Relaxed surfaces of LuTaHfO6 (Pc)

Miller indices refer to the conventional cell with roughly a = 15.2 Å, b = 5.4 Å, c = 5.3 Å, beta = 90.3°. A slab's termination, or an adsorbate's site, needn't be the most stable one. Unless it was free, the lattice is the bulk crystal's, which may come from another functional.

A (010) slab (8 Hf, 8 Lu, 48 O and 8 Ta atoms), relaxed in r2SCAN with the first 24 atoms held:
72
Lattice="5.2375 0 0 0.005 15.2538 0 0 0 25.984" pbc="T T F"
Ta 0.542 7.611 11.328
Ta 5.154 2.549 11.367
Hf 4.754 12.669 11.436
Lu 2.305 0.019 11.82
Lu 2.811 5.047 11.753
Hf 2.087 10.402 11.856
O 0.262 9.165 12.434
O 4.131 14.231 12.405
O 4.502 3.862 12.549
O 0.666 1.381 12.581
O 1.117 6.361 12.555
O 0.81 11.607 13.006
O 3.429 11.607 12.978
O 3.285 1.381 13.403
O 1.883 3.862 13.435
O 3.736 6.361 13.429
O 2.881 9.165 13.55
O 1.512 14.231 13.579
Hf 4.705 10.402 14.128
Lu 4.924 0.019 14.164
Lu 0.192 5.047 14.231
Hf 2.136 12.669 14.548
Ta 2.535 2.549 14.617
Ta 3.161 7.611 14.656
O 3.34 11.77 7.914
O 3.539 1.367 8.049
O 1.58 3.58 8.024
O 1.008 13.939 8.029
O 4.057 6.286 8.062
O 2.971 9.011 8.233
Hf 4.297 10.428 8.893
Lu 0.273 4.956 8.994
Lu 4.92 15.225 9.006
Ta 2.568 2.477 9.131
Hf 2.052 12.782 9.104
Ta 3.288 7.455 9.23
O 4.893 8.571 9.747
O 1.66 6.437 9.835
O 1.147 1.323 9.903
O 3.933 3.744 9.857
O 3.663 13.748 9.908
O 0.749 11.269 9.971
O 3.404 11.161 10.519
O 3.748 1.381 10.694
O 1.327 3.745 10.675
O 4.293 6.403 10.736
O 1.101 13.732 10.79
O 2.235 8.586 10.912
O 4.854 8.586 15.072
O 1.675 6.403 15.248
O 3.72 13.732 15.194
O 1.129 1.381 15.29
O 3.945 3.745 15.309
O 0.785 11.161 15.465
O 3.368 11.269 16.013
O 3.765 1.323 16.081
O 1.315 3.744 16.127
O 4.278 6.437 16.149
O 1.044 13.748 16.076
O 2.274 8.571 16.237
Ta 0.669 7.455 16.754
Ta 5.187 2.477 16.853
Hf 4.671 12.782 16.88
Lu 2.892 4.956 16.99
Lu 2.301 15.225 16.978
Hf 1.678 10.428 17.091
O 0.352 9.011 17.751
O 0.92 1.367 17.935
O 1.439 6.286 17.922
O 4.198 3.58 17.96
O 3.627 13.939 17.955
O 0.722 11.77 18.07

A (010) slab (8 Hf, 8 Lu, 48 O and 8 Ta atoms), relaxed in r2SCAN with the first 24 atoms held:
72
Lattice="5.2375 0 0 0.005 15.2538 0 0 0 25.765" pbc="T T F"
Hf 4.705 10.402 11.339
Lu 4.924 0.019 11.376
Lu 0.192 5.047 11.443
Ta 2.535 2.549 11.828
Hf 2.136 12.669 11.76
Ta 3.161 7.611 11.868
O 4.833 8.607 12.311
O 3.888 13.581 12.361
O 1.622 6.494 12.494
O 1.133 1.385 12.563
O 3.909 3.771 12.558
O 0.824 11.153 12.787
O 3.442 11.153 12.978
O 3.752 1.385 13.203
O 1.29 3.771 13.207
O 4.241 6.494 13.271
O 1.27 13.581 13.404
O 2.215 8.607 13.454
Ta 5.154 2.549 13.937
Ta 0.542 7.611 13.897
Hf 4.754 12.669 14.005
Lu 2.811 5.047 14.322
Lu 2.305 0.019 14.389
Hf 2.087 10.402 14.426
O 4.086 2.157 7.619
O 1.414 3.781 7.837
O 4.2 6.638 7.833
O 3.63 11.357 7.891
O 1.094 13.557 7.932
O 1.416 8.724 8.189
Ta 0.105 2.771 8.704
Lu 2.751 5.072 8.834
Hf 4.91 12.618 8.824
Ta 0.044 7.593 8.919
Lu 2.181 15.063 8.933
Hf 2.541 10.196 9.043
O 3.999 14.196 9.547
O 0.731 1.237 9.645
O 4.399 9.212 9.56
O 1.222 6.348 9.724
O 4.41 4.062 9.758
O 0.881 11.307 10.01
O 3.441 11.634 10.426
O 3.986 6.6 10.506
O 3.308 1.372 10.633
O 1.796 3.808 10.614
O 1.332 14.055 10.663
O 2.423 9.063 10.939
O 5.041 9.063 14.826
O 0.689 1.372 15.132
O 3.951 14.055 15.102
O 4.415 3.808 15.151
O 1.367 6.6 15.259
O 0.823 11.634 15.339
O 3.499 11.307 15.755
O 1.791 4.062 16.007
O 3.841 6.348 16.041
O 3.35 1.237 16.12
O 1.78 9.212 16.205
O 1.381 14.196 16.218
Hf 5.16 10.196 16.722
Ta 2.663 7.593 16.846
Lu 4.799 15.063 16.832
Lu 0.133 5.072 16.931
Hf 2.291 12.618 16.941
Ta 2.723 2.771 17.061
O 4.034 8.724 17.576
O 3.713 13.557 17.833
O 4.033 3.781 17.928
O 1.581 6.638 17.932
O 1.011 11.357 17.874
O 1.468 2.157 18.146

A (010) slab (12 Hf, 12 Lu, 72 O and 12 Ta atoms), relaxed in r2SCAN with the first 48 atoms held:
108
Lattice="5.2375 0 0 0.005 15.2538 0 0 0 31.3421" pbc="T T F"
O 0.262 9.165 12.434
O 4.131 14.231 12.405
O 4.502 3.862 12.549
O 0.666 1.381 12.581
O 1.117 6.361 12.555
O 0.81 11.607 13.006
O 3.429 11.607 12.978
O 3.285 1.381 13.403
O 1.883 3.862 13.435
O 3.736 6.361 13.429
O 2.881 9.165 13.55
O 1.512 14.231 13.579
Hf 4.705 10.402 14.128
Lu 4.924 0.019 14.164
Lu 0.192 5.047 14.231
Hf 2.136 12.669 14.548
Ta 2.535 2.549 14.617
Ta 3.161 7.611 14.656
O 4.833 8.607 15.099
O 3.888 13.581 15.149
O 3.909 3.771 15.347
O 1.622 6.494 15.282
O 1.133 1.385 15.351
O 0.824 11.153 15.575
O 3.442 11.153 15.767
O 3.752 1.385 15.991
O 1.29 3.771 15.996
O 4.241 6.494 16.06
O 2.215 8.607 16.243
O 1.27 13.581 16.193
Ta 5.154 2.549 16.725
Ta 0.542 7.611 16.686
Hf 4.754 12.669 16.794
Lu 2.811 5.047 17.111
Lu 2.305 0.019 17.178
Hf 2.087 10.402 17.214
O 0.262 9.165 17.792
O 4.131 14.231 17.763
O 0.666 1.381 17.939
O 4.502 3.862 17.907
O 1.117 6.361 17.913
O 3.429 11.607 18.336
O 0.81 11.607 18.364
O 3.285 1.381 18.761
O 1.883 3.862 18.793
O 3.736 6.361 18.787
O 2.881 9.165 18.908
O 1.512 14.231 18.937
O 3.149 11.796 7.872
O 3.508 1.403 8.044
O 1.57 3.607 8.016
O 4.09 6.282 8.029
O 0.913 14.045 7.959
O 2.9 8.939 8.18
Hf 4.077 10.471 8.886
Lu 4.85 0.01 9.019
Lu 0.259 4.957 8.998
Hf 1.882 12.835 9.04
Ta 2.543 2.506 9.131
Ta 3.308 7.437 9.197
O 0.459 11.44 9.736
O 1.673 6.439 9.818
O 4.85 8.614 9.763
O 1.117 1.354 9.899
O 3.917 3.755 9.866
O 3.515 13.804 9.914
O 3.152 11.186 10.511
O 3.732 1.394 10.699
O 1.317 3.757 10.679
O 4.328 6.389 10.713
O 0.971 13.812 10.731
O 2.257 8.575 10.901
Ta 0.588 7.62 11.263
Hf 4.622 12.722 11.34
Ta 5.155 2.544 11.372
Lu 2.304 0.001 11.778
Lu 2.809 5.037 11.753
Hf 2.086 10.293 12.015
Hf 4.704 10.293 19.327
Lu 4.923 0.001 19.564
Lu 0.19 5.037 19.59
Ta 2.536 2.544 19.97
Hf 2.004 12.722 20.002
Ta 3.207 7.62 20.079
O 4.875 8.575 20.441
O 1.113 1.394 20.643
O 1.709 6.389 20.629
O 3.589 13.812 20.611
O 3.936 3.757 20.663
O 0.533 11.186 20.831
O 3.736 1.354 21.443
O 0.896 13.804 21.429
O 1.298 3.755 21.476
O 4.292 6.439 21.524
O 2.231 8.614 21.579
O 3.078 11.44 21.606
Ta 0.69 7.437 22.145
Ta 5.162 2.506 22.211
Lu 2.231 0.01 22.323
Lu 2.877 4.957 22.344
Hf 4.5 12.835 22.302
Hf 1.459 10.471 22.456
O 0.281 8.939 23.162
O 0.889 1.403 23.299
O 4.189 3.607 23.327
O 1.471 6.282 23.313
O 3.532 14.045 23.383
O 0.53 11.796 23.47
